Relaxed surfaces of Fe3Si (Fm-3m)

Miller indices refer to the conventional cell with roughly a = 5.6 Å. A slab's termination, or an adsorbate's site, needn't be the most stable one. Unless it was free, the lattice is the bulk crystal's, which may come from another functional.

A (110) slab with H added as an adsorbate (Fe30HSi10, net moment 59.8 μB), relaxed in RPBE with the first 24 atoms held:
41
Lattice="3.9932 5.6473 0 -3.9932 5.6473 0 0 0 22.1265" pbc="T T F"
Si 0 0 5.801
Fe 0 2.824 5.782
Fe -1.997 4.283 5.813
Fe 1.997 4.283 5.813
Si 0 5.647 5.801
Fe -1.997 7.011 5.813
Fe 1.997 7.011 5.813
Fe 0 8.471 5.782
Fe 0 1.424 7.79
Si -1.997 2.824 7.816
Si 1.997 2.824 7.816
Fe 0 4.223 7.79
Fe -1.997 5.647 7.826
Fe 1.997 5.647 7.826
Fe 0 7.072 7.79
Fe 0 9.87 7.79
Si 0 0 9.813
Fe 0 2.824 9.813
Fe -1.997 4.237 9.813
Fe 1.997 4.237 9.813
Si 0 5.647 9.813
Fe -1.997 7.057 9.813
Fe 1.997 7.057 9.813
Fe 0 8.471 9.813
Fe -0.002 1.427 11.836
Si -1.997 2.823 11.81
Si 1.997 2.824 11.811
Fe -0.003 4.22 11.836
Fe 1.997 5.644 11.804
Fe -1.997 5.651 11.804
Fe 0.002 7.075 11.836
Fe 0.003 9.867 11.836
Fe -1.997 4.263 13.804
Fe 1.997 4.319 13.828
Si -3.992 5.647 13.818
Si -0.001 5.647 13.818
Fe -1.997 6.978 13.827
Fe 1.997 7.03 13.805
Fe 0.022 2.824 13.873
Fe -0.022 8.471 13.873
H 1.997 2.825 14.772

A (110) slab with H added as an adsorbate (Fe30HSi10, net moment 59.9 μB), relaxed in RPBE with the first 24 atoms held:
41
Lattice="3.9932 5.6473 0 -3.9932 5.6473 0 0 0 22.1265" pbc="T T F"
Si 0 0 5.801
Fe 0 2.824 5.782
Fe -1.997 4.283 5.813
Fe 1.997 4.283 5.813
Si 0 5.647 5.801
Fe -1.997 7.011 5.813
Fe 1.997 7.011 5.813
Fe 0 8.471 5.782
Fe 0 1.424 7.79
Si -1.997 2.824 7.816
Si 1.997 2.824 7.816
Fe 0 4.223 7.79
Fe -1.997 5.647 7.826
Fe 1.997 5.647 7.826
Fe 0 7.072 7.79
Fe 0 9.87 7.79
Si 0 0 9.813
Fe 0 2.824 9.813
Fe -1.997 4.237 9.813
Fe 1.997 4.237 9.813
Si 0 5.647 9.813
Fe -1.997 7.057 9.813
Fe 1.997 7.057 9.813
Fe 0 8.471 9.813
Fe 0.002 1.427 11.829
Si 1.993 2.824 11.818
Fe 0.002 4.22 11.829
Fe -1.999 5.639 11.808
Fe 1.994 5.655 11.808
Fe -0.005 7.073 11.832
Si 1.993 8.471 11.807
Fe -0.005 9.869 11.832
Fe -2.01 4.295 13.841
Fe 1.988 4.28 13.812
Si -0.01 5.642 13.811
Si 3.983 5.653 13.811
Fe -2.005 7.015 13.812
Fe 1.983 6.999 13.841
Fe -0.016 2.824 13.861
Fe -0.022 8.471 13.85
H -1.66 2.824 14.791
